Relaxed crystal structures

Li5Fe7O12 (C2), relaxed in r2SCAN+U:
{"group": "C2", "cell": {"a": 14.519, "b": 5.811, "c": 5.221, "beta": 92.19}, "sites": [["Fe", "2a", 0, 0.0022, 0], ["Li", "4c", 0.1639, 0.5005, 0.3372], ["Li", "2b", 0, 0.2514, 0.5], ["Li", "4c", 0.1663, 0.7504, 0.8408], ["Fe", "2a", 0, 0.5, 0], ["Fe", "4c", 0.1704, 0.001, 0.3469], ["Fe", "2b", 0, 0.738, 0.5], ["Fe", "4c", 0.1679, 0.2562, 0.8399], ["O", "4c", 0.0787, 0.5, 0.6856], ["O", "4c", 0.246, 0.0025, 0.0233], ["O", "4c", 0.9117, 0.0003, 0.3428], ["O", "4c", 0.0815, 0.7618, 0.2005], ["O", "4c", 0.2441, 0.2493, 0.5257], ["O", "4c", 0.9062, 0.2421, 0.8437]]}

Fe2GeO5 (Pnnm), relaxed in r2SCAN+U:
{"group": "Pnnm", "cell": {"a": 8.274, "b": 8.348, "c": 5.942}, "sites": [["Fe", "4e", 0, 0, 0.242], ["Fe", "4g", 0.3649, 0.1397, 0.5], ["Ge", "4g", 0.2439, 0.2493, 0], ["O", "4g", 0.4239, 0.3608, 0.5], ["O", "4g", 0.4255, 0.3585, 0], ["O", "4g", 0.0992, 0.4001, 0], ["O", "8h", 0.2237, 0.1275, 0.2406]]}
